Relaxed structures: Sc3Zr2N4

Films of Sc3Zr2N4 with (10-11) faces were cut to different thicknesses. Each has the bulk's composition, and bare surfaces. Indices refer to the conventional cell of the ordered crystal (R-3m). The in-plane lattice was held at the bulk's, and all atoms relaxed.

The (10-11) surface of Sc3Zr2N4 (R-3m), 5.5 Å film, relaxed in r2SCAN:
18
Lattice="3.2188 0 0 -1.6094 13.2461 0 0 0 17.9659" pbc="T T F"
Zr 1.609 9.92 5.849
N 0 8.708 6.817
N 1.609 11.232 7.267
Sc 0 4.736 7.357
Sc 0 12.876 7.671
Sc 1.609 7.533 7.751
N 0 0.724 8.324
N 1.609 3.777 8.403
Zr 0 10.155 8.636
Zr 0 2.504 9.33
N 1.609 8.882 9.563
N 0 11.935 9.642
Sc 1.609 5.126 10.215
Sc 1.609 13.029 10.295
Sc 0 7.924 10.609
N 1.609 1.427 10.699
N 0 3.951 11.149
Zr 1.609 2.739 12.117

The (10-11) surface of Sc3Zr2N4 (R-3m), 5.5 Å film, relaxed in PBEsol:
18
Lattice="3.1941 0 0 -1.5971 13.142 0 0 0 17.9659" pbc="T T F"
Zr 1.597 9.794 5.886
N 0 8.606 6.83
Sc 0 4.683 7.349
N 1.597 11.144 7.263
Sc 0 12.767 7.679
Sc 1.597 7.462 7.795
N 0 0.715 8.336
N 1.597 3.749 8.377
Zr 0 10.062 8.638
Zr 0 2.498 9.328
N 1.597 8.811 9.589
N 0 11.845 9.63
Sc 1.597 5.098 10.171
Sc 1.597 12.935 10.286
Sc 0 7.877 10.617
N 1.597 1.416 10.703
N 0 3.954 11.136
Zr 1.597 2.766 12.08

The (10-11) surface of Sc3Zr2N4 (R-3m), 8.3 Å film, relaxed in r2SCAN:
27
Lattice="3.2188 0 0 -1.6094 13.2461 0 0 0 20.7254" pbc="T T F"
Zr 1.609 10.492 6.606
N 0 1.118 7.038
Sc 0 4.936 7.043
N 0 9.138 7.318
Sc 0 13.204 7.493
N 1.609 3.914 7.934
Sc 1.609 7.817 7.99
N 1.609 11.61 8.364
Zr 0 2.322 8.589
Zr 0 10.287 9.274
N 1.609 0.985 9.545
Sc 1.609 4.843 9.869
N 1.609 8.856 10.042
Sc 1.609 12.855 10.363
N 0 3.607 10.684
Sc 0 7.621 10.856
N 0 11.478 11.181
Zr 1.609 2.176 11.451
Zr 1.609 10.142 12.136
N 0 0.853 12.362
Sc 0 4.647 12.735
N 0 8.549 12.792
Sc 0 12.506 13.232
N 1.609 3.326 13.407
Sc 1.609 7.527 13.683
N 1.609 11.346 13.687
Zr 0 1.972 14.119

The (10-11) surface of Sc3Zr2N4 (R-3m), 8.3 Å film, relaxed in PBEsol:
27
Lattice="3.1941 0 0 -1.5971 13.142 0 0 0 20.7254" pbc="T T F"
Zr 1.597 10.387 6.652
Sc 0 4.871 7.042
N 0 1.116 7.057
N 0 9.044 7.321
Sc 0 13.106 7.543
N 1.597 3.89 7.927
Sc 1.597 7.757 8.036
N 1.597 11.531 8.383
Zr 0 2.313 8.629
Zr 0 10.199 9.283
N 1.597 0.969 9.545
Sc 1.597 4.806 9.86
N 1.597 8.777 10.065
Sc 1.597 12.754 10.363
N 0 3.588 10.661
Sc 0 7.56 10.865
N 0 11.397 11.18
Zr 1.597 2.166 11.443
Zr 1.597 10.052 12.096
N 0 0.834 12.343
Sc 0 4.609 12.689
N 0 8.476 12.799
Sc 0 12.401 13.183
N 1.597 3.322 13.404
Sc 1.597 7.494 13.684
N 1.597 11.25 13.668
Zr 0 1.978 14.074

The (10-11) surface of Sc3Zr2N4 (R-3m), 11.0 Å film, relaxed in r2SCAN:
36
Lattice="3.2188 0 0 -1.6094 13.2461 0 0 0 23.4848" pbc="T T F"
Zr 1.609 10.463 6.601
N 0 1.105 7.03
Sc 0 4.941 7.05
N 0 9.122 7.289
Sc 0 13.184 7.461
N 1.609 3.897 7.931
Sc 1.609 7.825 8.025
N 1.609 11.62 8.334
Zr 0 2.305 8.578
Zr 0 10.281 9.251
N 1.609 1.004 9.543
Sc 1.609 4.82 9.846
N 1.609 8.87 10.055
Sc 1.609 12.852 10.337
N 0 3.594 10.679
Sc 0 7.633 10.838
N 0 11.511 11.199
Zr 1.609 2.163 11.514
Zr 1.609 10.105 11.971
N 0 0.757 12.286
Sc 0 4.635 12.647
N 0 8.674 12.806
Sc 0 12.662 13.148
N 1.609 3.398 13.43
Sc 1.609 7.448 13.639
N 1.609 11.264 13.942
Zr 0 1.987 14.234
Zr 0 9.963 14.907
N 1.609 0.648 15.151
Sc 1.609 4.443 15.459
N 1.609 8.371 15.553
Sc 1.609 12.33 16.023
N 0 3.146 16.196
Sc 0 7.327 16.435
N 0 11.163 16.455
Zr 1.609 1.805 16.884

The (10-11) surface of Sc3Zr2N4 (R-3m), 11.0 Å film, relaxed in PBEsol:
36
Lattice="3.1941 0 0 -1.5971 13.142 0 0 0 23.4848" pbc="T T F"
Zr 1.597 10.365 6.653
N 0 1.103 7.058
Sc 0 4.889 7.065
N 0 9.037 7.318
Sc 0 13.087 7.522
N 1.597 3.879 7.941
Sc 1.597 7.765 8.078
N 1.597 11.536 8.363
Zr 0 2.3 8.619
Zr 0 10.2 9.28
N 1.597 0.989 9.553
Sc 1.597 4.786 9.853
N 1.597 8.794 10.075
Sc 1.597 12.754 10.351
N 0 3.573 10.674
Sc 0 7.572 10.856
N 0 11.42 11.204
Zr 1.597 2.147 11.51
Zr 1.597 10.025 11.975
N 0 0.752 12.281
Sc 0 4.599 12.629
N 0 8.598 12.81
Sc 0 12.559 13.134
N 1.597 3.378 13.41
Sc 1.597 7.385 13.632
N 1.597 11.183 13.931
Zr 0 1.971 14.205
Zr 0 9.871 14.866
N 1.597 0.636 15.122
Sc 1.597 4.407 15.407
N 1.597 8.293 15.544
Sc 1.597 12.226 15.963
N 0 3.135 16.167
Sc 0 7.283 16.42
N 0 11.069 16.426
Zr 1.597 1.807 16.832
